Relaxed structures from a DFT study of SiCl3N(C(CH3)(NCH3))(CH3) adsorbed on Co/Si-terminated CoSi(100)

They can include metastable forms and reference structures, such as a clean host or a free molecule. Learned potentials proposed many of the starting structures, and made any amorphous part.

A slab (C4Cl3Co64H9N2Si65), relaxed in rev-vdW-DF2 with the first 64 atoms held:
147
Lattice="12.4992 0 0 0 12.4992 0 0 0 25" pbc="T T F"
Co 0 2.219 6
Co 6.25 2.219 6
Co 3.125 5.344 6
Co 9.374 5.344 6
Co 0 8.469 6
Co 6.25 8.469 6
Co 3.125 11.594 6
Co 9.374 11.594 6
Si 0.983 0 6.055
Si 7.232 0 6.055
Si 4.107 3.125 6.055
Si 10.357 3.125 6.055
Si 0.983 6.25 6.055
Si 7.232 6.25 6.055
Si 4.107 9.374 6.055
Si 10.357 9.374 6.055
Si 4.687 0.58 6.874
Si 10.937 0.58 6.874
Co 2.468 1.562 6.929
Co 8.718 1.562 6.929
Si 1.562 3.704 6.874
Si 7.812 3.704 6.874
Co 5.593 4.687 6.929
Co 11.842 4.687 6.929
Si 4.687 6.829 6.874
Si 10.937 6.829 6.874
Co 2.468 7.812 6.929
Co 8.718 7.812 6.929
Si 1.562 9.954 6.874
Si 7.812 9.954 6.874
Co 5.593 10.937 6.929
Co 11.842 10.937 6.929
Co 4.687 2.468 8.21
Co 10.937 2.468 8.21
Co 1.562 5.593 8.21
Co 7.812 5.593 8.21
Co 4.687 8.718 8.21
Co 10.937 8.718 8.21
Co 1.562 11.842 8.21
Co 7.812 11.842 8.21
Si 0.58 1.562 8.264
Si 6.829 1.562 8.264
Si 3.704 4.687 8.264
Si 9.954 4.687 8.264
Si 0.58 7.812 8.264
Si 6.829 7.812 8.264
Si 3.704 10.937 8.264
Si 9.954 10.937 8.264
Co 5.344 0 9.139
Co 11.594 0 9.139
Si 3.125 0.983 9.084
Si 9.374 0.983 9.084
Co 2.219 3.125 9.139
Co 8.469 3.125 9.139
Si 0 4.107 9.084
Si 6.25 4.107 9.084
Co 5.344 6.25 9.139
Co 11.594 6.25 9.139
Si 3.125 7.232 9.084
Si 9.374 7.232 9.084
Co 2.219 9.374 9.139
Co 8.469 9.374 9.139
Si 0 10.357 9.084
Si 6.25 10.357 9.084
Co 0.02 2.213 10.422
Co 6.27 2.224 10.43
Co 3.139 5.341 10.428
Co 9.388 5.331 10.426
Co 0.006 8.463 10.424
Co 6.262 8.464 10.428
Co 3.138 11.591 10.427
Co 9.386 11.602 10.429
Si 7.236 0.003 10.5
Si 4.114 3.124 10.486
Si 10.364 3.119 10.481
Si 0.981 6.248 10.486
Si 7.238 6.25 10.48
Si 4.109 9.376 10.489
Si 10.353 9.37 10.494
Si 0.986 12.498 10.494
Si 4.697 0.57 11.301
Si 10.954 0.564 11.3
Co 2.492 1.54 11.315
Si 1.573 3.693 11.3
Si 7.842 3.689 11.326
Co 5.603 4.685 11.32
Co 11.865 4.657 11.302
Si 4.698 6.825 11.317
Si 10.937 6.814 11.301
Co 2.475 7.791 11.298
Co 8.731 7.784 11.309
Si 1.562 9.945 11.301
Si 7.816 9.944 11.307
Co 5.61 10.911 11.314
Co 11.856 10.904 11.31
Co 8.728 1.567 11.357
Co 4.743 2.493 12.606
Co 10.992 2.479 12.59
Co 1.605 5.619 12.605
Co 7.849 5.599 12.594
Co 4.724 8.736 12.608
Co 10.973 8.726 12.614
Co 1.607 11.86 12.609
Co 7.854 11.857 12.623
Si 6.865 1.536 12.828
Si 9.96 4.636 12.794
Si 3.724 4.676 12.805
Si 0.593 7.791 12.845
Si 6.847 7.78 12.825
Si 3.733 10.917 12.846
Si 0.616 1.543 12.85
Si 9.984 10.904 12.851
Co 2.22 3.078 13.418
Si 6.333 4.054 13.421
Co 11.566 6.179 13.405
Si 3.182 7.21 13.438
Co 2.202 9.326 13.409
Co 8.449 9.313 13.414
Co 11.596 12.441 13.404
Co 5.335 12.451 13.409
Si 3.223 0.944 13.472
Si 9.49 0.908 13.47
Si 0.106 4.067 13.452
Co 5.332 6.174 13.496
Si 9.454 7.178 13.475
Si 0.092 10.314 13.478
Si 6.338 10.314 13.48
Co 8.473 3.016 13.617
H 10.682 2.685 15.498
H 5.364 1.946 15.615
N 8.719 3.421 15.567
H 10.594 4.444 15.693
H 7.086 1.625 15.899
Cl 5.482 6.508 15.899
C 10.129 3.489 15.995
C 6.206 2.148 16.289
N 6.505 3.607 16.338
Cl 3.413 3.862 16.314
C 7.869 3.962 16.397
Si 5.216 4.665 16.814
H 10.225 3.37 17.085
H 9.215 5.456 17.184
H 5.971 1.777 17.3
C 8.29 4.938 17.46
H 7.52 5.702 17.625
H 8.44 4.431 18.428
Cl 5.139 5.007 18.843

A slab (C4Cl3Co64H9N2Si65), relaxed in rev-vdW-DF2 with the first 64 atoms held:
147
Lattice="12.4992 0 0 0 12.4992 0 0 0 25" pbc="T T F"
Co 0 2.219 6
Co 6.25 2.219 6
Co 3.125 5.344 6
Co 9.374 5.344 6
Co 0 8.469 6
Co 6.25 8.469 6
Co 3.125 11.594 6
Co 9.374 11.594 6
Si 0.983 0 6.055
Si 7.232 0 6.055
Si 4.107 3.125 6.055
Si 10.357 3.125 6.055
Si 0.983 6.25 6.055
Si 7.232 6.25 6.055
Si 4.107 9.374 6.055
Si 10.357 9.374 6.055
Si 4.687 0.58 6.874
Si 10.937 0.58 6.874
Co 2.468 1.562 6.929
Co 8.718 1.562 6.929
Si 1.562 3.704 6.874
Si 7.812 3.704 6.874
Co 5.593 4.687 6.929
Co 11.842 4.687 6.929
Si 4.687 6.829 6.874
Si 10.937 6.829 6.874
Co 2.468 7.812 6.929
Co 8.718 7.812 6.929
Si 1.562 9.954 6.874
Si 7.812 9.954 6.874
Co 5.593 10.937 6.929
Co 11.842 10.937 6.929
Co 4.687 2.468 8.21
Co 10.937 2.468 8.21
Co 1.562 5.593 8.21
Co 7.812 5.593 8.21
Co 4.687 8.718 8.21
Co 10.937 8.718 8.21
Co 1.562 11.842 8.21
Co 7.812 11.842 8.21
Si 0.58 1.562 8.264
Si 6.829 1.562 8.264
Si 3.704 4.687 8.264
Si 9.954 4.687 8.264
Si 0.58 7.812 8.264
Si 6.829 7.812 8.264
Si 3.704 10.937 8.264
Si 9.954 10.937 8.264
Co 5.344 0 9.139
Co 11.594 0 9.139
Si 3.125 0.983 9.084
Si 9.374 0.983 9.084
Co 2.219 3.125 9.139
Co 8.469 3.125 9.139
Si 0 4.107 9.084
Si 6.25 4.107 9.084
Co 5.344 6.25 9.139
Co 11.594 6.25 9.139
Si 3.125 7.232 9.084
Si 9.374 7.232 9.084
Co 2.219 9.374 9.139
Co 8.469 9.374 9.139
Si 0 10.357 9.084
Si 6.25 10.357 9.084
Co 0.016 2.222 10.422
Co 6.258 2.211 10.421
Co 3.14 5.342 10.423
Co 9.387 5.335 10.429
Co 0.009 8.459 10.428
Co 6.264 8.469 10.428
Co 3.135 11.586 10.424
Co 9.393 11.612 10.435
Si 7.245 0.001 10.496
Si 4.109 3.127 10.487
Si 10.354 3.125 10.492
Si 7.234 6.249 10.487
Si 0.985 6.251 10.486
Si 4.108 9.375 10.494
Si 10.357 9.372 10.492
Si 0.983 12.493 10.492
Si 4.684 0.566 11.296
Si 10.96 0.564 11.303
Co 2.49 1.529 11.305
Si 1.585 3.693 11.287
Si 7.821 3.701 11.312
Co 5.606 4.673 11.298
Co 11.851 4.672 11.327
Si 4.69 6.827 11.302
Si 10.953 6.81 11.323
Co 2.482 7.785 11.31
Co 8.728 7.788 11.301
Si 1.565 9.936 11.304
Si 7.821 9.956 11.306
Co 5.615 10.915 11.312
Co 11.859 10.902 11.311
Co 8.731 1.566 11.389
Co 4.721 2.5 12.608
Co 10.975 2.473 12.596
Co 1.61 5.607 12.598
Co 7.848 5.597 12.611
Co 4.733 8.742 12.612
Co 10.976 8.728 12.611
Co 1.613 11.85 12.609
Co 7.885 11.88 12.625
Si 6.812 1.54 12.728
Si 0.622 1.535 12.829
Si 9.947 4.623 12.837
Si 0.591 7.766 12.844
Si 6.859 7.799 12.846
Si 3.733 4.684 12.855
Si 3.737 10.914 12.851
Si 10.001 10.926 12.881
Co 2.224 3.066 13.393
Si 0.12 4.014 13.41
Co 5.332 6.217 13.418
Si 9.447 7.191 13.423
Co 2.201 9.314 13.41
Co 8.466 9.328 13.404
Co 11.621 12.446 13.406
Co 5.335 12.455 13.406
Si 3.224 0.937 13.473
Si 6.288 4.102 13.453
Co 11.573 6.123 13.498
Si 3.215 7.198 13.475
Si 0.094 10.306 13.475
Si 6.353 10.329 13.468
Si 9.557 0.951 13.585
Co 8.385 3.045 13.593
N 8.712 1.722 15.14
H 11.305 2.136 15.398
H 6.732 0.913 15.542
H 8.073 12.252 15.525
C 8.678 3.073 15.58
C 7.795 0.773 15.816
Cl 11.91 6.098 15.877
H 6.573 2.959 16.122
N 9.934 3.621 16.075
C 11.022 2.658 16.327
C 7.499 3.435 16.465
H 7.327 4.515 16.452
Cl 8.735 6.552 16.539
H 11.916 3.186 16.692
Si 10.23 5.174 16.731
H 7.91 0.881 16.904
H 10.719 1.917 17.085
H 7.69 3.134 17.512
Cl 10.715 5.032 18.724

A slab (C4Cl3Co64H9N2Si65), relaxed in rev-vdW-DF2 with the first 64 atoms held:
147
Lattice="12.4992 0 0 0 12.4992 0 0 0 25" pbc="T T F"
Co 0 2.219 6
Co 6.25 2.219 6
Co 3.125 5.344 6
Co 9.374 5.344 6
Co 0 8.469 6
Co 6.25 8.469 6
Co 3.125 11.594 6
Co 9.374 11.594 6
Si 0.983 0 6.055
Si 7.232 0 6.055
Si 4.107 3.125 6.055
Si 10.357 3.125 6.055
Si 0.983 6.25 6.055
Si 7.232 6.25 6.055
Si 4.107 9.374 6.055
Si 10.357 9.374 6.055
Si 4.687 0.58 6.874
Si 10.937 0.58 6.874
Co 2.468 1.562 6.929
Co 8.718 1.562 6.929
Si 1.562 3.704 6.874
Si 7.812 3.704 6.874
Co 5.593 4.687 6.929
Co 11.842 4.687 6.929
Si 4.687 6.829 6.874
Si 10.937 6.829 6.874
Co 2.468 7.812 6.929
Co 8.718 7.812 6.929
Si 1.562 9.954 6.874
Si 7.812 9.954 6.874
Co 5.593 10.937 6.929
Co 11.842 10.937 6.929
Co 4.687 2.468 8.21
Co 10.937 2.468 8.21
Co 1.562 5.593 8.21
Co 7.812 5.593 8.21
Co 4.687 8.718 8.21
Co 10.937 8.718 8.21
Co 1.562 11.842 8.21
Co 7.812 11.842 8.21
Si 0.58 1.562 8.264
Si 6.829 1.562 8.264
Si 3.704 4.687 8.264
Si 9.954 4.687 8.264
Si 0.58 7.812 8.264
Si 6.829 7.812 8.264
Si 3.704 10.937 8.264
Si 9.954 10.937 8.264
Co 5.344 0 9.139
Co 11.594 0 9.139
Si 3.125 0.983 9.084
Si 9.374 0.983 9.084
Co 2.219 3.125 9.139
Co 8.469 3.125 9.139
Si 0 4.107 9.084
Si 6.25 4.107 9.084
Co 5.344 6.25 9.139
Co 11.594 6.25 9.139
Si 3.125 7.232 9.084
Si 9.374 7.232 9.084
Co 2.219 9.374 9.139
Co 8.469 9.374 9.139
Si 0 10.357 9.084
Si 6.25 10.357 9.084
Co 0.016 2.214 10.43
Co 6.266 2.23 10.428
Co 3.142 5.338 10.43
Co 9.388 5.339 10.42
Co 0.012 8.468 10.425
Co 6.256 8.455 10.428
Co 3.14 11.601 10.429
Co 9.386 11.588 10.426
Si 0.986 0.001 10.494
Si 4.115 3.134 10.494
Si 10.359 3.12 10.488
Si 0.986 6.247 10.483
Si 7.233 6.245 10.483
Si 4.108 9.372 10.486
Si 10.358 9.375 10.491
Si 7.234 12.497 10.492
Si 4.71 0.574 11.297
Si 10.942 0.566 11.305
Co 8.737 1.532 11.311
Co 2.484 1.556 11.337
Si 1.581 3.694 11.321
Si 7.829 3.693 11.3
Co 11.858 4.667 11.294
Si 4.701 6.809 11.336
Si 10.944 6.823 11.296
Co 2.477 7.79 11.296
Co 8.736 7.78 11.303
Si 1.566 9.948 11.304
Si 7.813 9.939 11.297
Co 5.607 10.908 11.308
Co 11.86 10.911 11.317
Co 5.597 4.694 11.357
Co 4.739 2.488 12.609
Co 10.982 2.491 12.611
Co 1.61 5.612 12.606
Co 7.862 5.609 12.596
Co 4.72 8.725 12.606
Co 10.982 8.74 12.608
Co 1.609 11.861 12.614
Co 7.857 11.853 12.61
Si 0.596 1.534 12.818
Si 9.984 4.679 12.838
Si 0.609 7.804 12.846
Si 6.827 7.757 12.787
Si 3.742 10.909 12.845
Si 9.977 10.909 12.846
Si 6.869 1.542 12.854
Si 3.721 4.648 12.856
Si 3.25 0.906 13.443
Co 8.474 3.074 13.405
Si 0.059 4.09 13.427
Co 11.589 6.207 13.403
Si 3.185 7.205 13.428
Co 2.213 9.328 13.417
Co 8.444 9.305 13.396
Co 5.352 12.441 13.402
Co 11.58 12.446 13.416
Si 9.47 0.943 13.478
Co 2.205 3.029 13.501
Si 6.367 4.047 13.467
Si 9.48 7.19 13.457
Si 0.098 10.32 13.486
Si 6.339 10.305 13.468
Co 5.329 6.133 13.627
H 7.549 6.427 15.482
N 5.463 6.475 15.596
H 6.887 8.053 15.738
Cl 2.051 2.956 15.899
H 1.276 5.852 16.009
C 6.775 6.991 16.017
H 2.077 7.421 16.159
N 3.358 5.747 16.333
C 4.53 6.528 16.501
C 2.046 6.402 16.57
Cl 5.321 3.325 16.652
Si 3.464 4.112 16.874
H 6.939 6.879 17.097
H 1.766 6.438 17.635
H 5.162 8.285 17.603
C 4.639 7.335 17.767
H 3.642 7.547 18.171
H 5.187 6.772 18.543
Cl 2.951 3.981 18.869

A slab (C4Cl3Co64H9N2Si65), relaxed in rev-vdW-DF2 with the first 64 atoms held:
147
Lattice="12.4992 0 0 0 12.4992 0 0 0 25" pbc="T T F"
Co 0 2.219 6
Co 6.25 2.219 6
Co 3.125 5.344 6
Co 9.374 5.344 6
Co 0 8.469 6
Co 6.25 8.469 6
Co 3.125 11.594 6
Co 9.374 11.594 6
Si 0.983 0 6.055
Si 7.232 0 6.055
Si 4.107 3.125 6.055
Si 10.357 3.125 6.055
Si 0.983 6.25 6.055
Si 7.232 6.25 6.055
Si 4.107 9.374 6.055
Si 10.357 9.374 6.055
Si 4.687 0.58 6.874
Si 10.937 0.58 6.874
Co 2.468 1.562 6.929
Co 8.718 1.562 6.929
Si 1.562 3.704 6.874
Si 7.812 3.704 6.874
Co 5.593 4.687 6.929
Co 11.842 4.687 6.929
Si 4.687 6.829 6.874
Si 10.937 6.829 6.874
Co 2.468 7.812 6.929
Co 8.718 7.812 6.929
Si 1.562 9.954 6.874
Si 7.812 9.954 6.874
Co 5.593 10.937 6.929
Co 11.842 10.937 6.929
Co 4.687 2.468 8.21
Co 10.937 2.468 8.21
Co 1.562 5.593 8.21
Co 7.812 5.593 8.21
Co 4.687 8.718 8.21
Co 10.937 8.718 8.21
Co 1.562 11.842 8.21
Co 7.812 11.842 8.21
Si 0.58 1.562 8.264
Si 6.829 1.562 8.264
Si 3.704 4.687 8.264
Si 9.954 4.687 8.264
Si 0.58 7.812 8.264
Si 6.829 7.812 8.264
Si 3.704 10.937 8.264
Si 9.954 10.937 8.264
Co 5.344 0 9.139
Co 11.594 0 9.139
Si 3.125 0.983 9.084
Si 9.374 0.983 9.084
Co 2.219 3.125 9.139
Co 8.469 3.125 9.139
Si 0 4.107 9.084
Si 6.25 4.107 9.084
Co 5.344 6.25 9.139
Co 11.594 6.25 9.139
Si 3.125 7.232 9.084
Si 9.374 7.232 9.084
Co 2.219 9.374 9.139
Co 8.469 9.374 9.139
Si 0 10.357 9.084
Si 6.25 10.357 9.084
Co 0.014 2.229 10.434
Co 6.268 2.214 10.423
Co 3.139 5.334 10.425
Co 9.39 5.342 10.428
Co 0.014 8.463 10.429
Co 6.257 8.461 10.424
Co 3.136 11.596 10.428
Co 9.389 11.594 10.427
Si 0.983 0 10.493
Si 7.237 0 10.492
Si 4.114 3.124 10.486
Si 10.361 3.132 10.497
Si 7.231 6.242 10.49
Si 0.987 6.25 10.484
Si 4.105 9.369 10.491
Si 10.36 9.378 10.481
Si 4.712 0.566 11.289
Si 10.943 0.577 11.307
Co 8.741 1.54 11.316
Co 2.479 1.551 11.332
Si 1.584 3.695 11.316
Si 7.821 3.694 11.303
Co 5.617 4.659 11.31
Co 11.844 4.703 11.345
Si 4.691 6.814 11.301
Si 10.957 6.821 11.327
Co 2.481 7.783 11.309
Co 8.724 7.789 11.29
Si 1.565 9.941 11.306
Si 7.813 9.946 11.295
Co 5.609 10.902 11.309
Co 11.857 10.915 11.312
Co 4.742 2.48 12.598
Co 10.984 2.502 12.623
Co 1.604 5.604 12.6
Co 7.861 5.612 12.618
Co 4.725 8.727 12.612
Co 10.967 8.732 12.591
Co 1.604 11.857 12.616
Co 7.859 11.858 12.608
Si 0.598 1.536 12.821
Si 3.724 4.652 12.825
Si 0.588 7.766 12.834
Si 6.845 7.794 12.84
Si 3.733 10.892 12.841
Si 9.985 10.919 12.847
Si 6.864 1.543 12.85
Si 9.983 4.672 12.854
Si 3.251 0.886 13.42
Co 8.461 3.079 13.414
Co 5.325 6.189 13.41
Si 9.421 7.205 13.408
Co 2.191 9.309 13.414
Co 8.457 9.325 13.4
Co 5.349 12.433 13.393
Co 11.582 12.452 13.418
Si 9.469 0.947 13.479
Co 2.219 3.03 13.494
Si 0.092 4.073 13.454
Si 6.342 4.065 13.476
Si 3.211 7.183 13.461
Si 0.085 10.318 13.47
Si 6.347 10.31 13.474
Co 11.599 6.153 13.617
H 11.339 8.435 15.339
N 11.486 6.352 15.586
Cl 2.534 2.887 15.834
H 10.563 2.993 15.842
H 12.083 2.112 16.062
C 11.091 7.681 16.092
N 12.236 4.212 16.251
H 10.003 7.737 16.27
C 11.482 2.95 16.445
C 11.533 5.431 16.505
Cl 2.135 6.119 16.714
Si 1.362 4.247 16.86
H 11.62 7.914 17.028
H 11.233 2.758 17.502
C 10.962 5.61 17.885
H 9.982 6.107 17.858
H 10.854 4.644 18.391
H 11.628 6.233 18.509
Cl 1.439 3.64 18.827
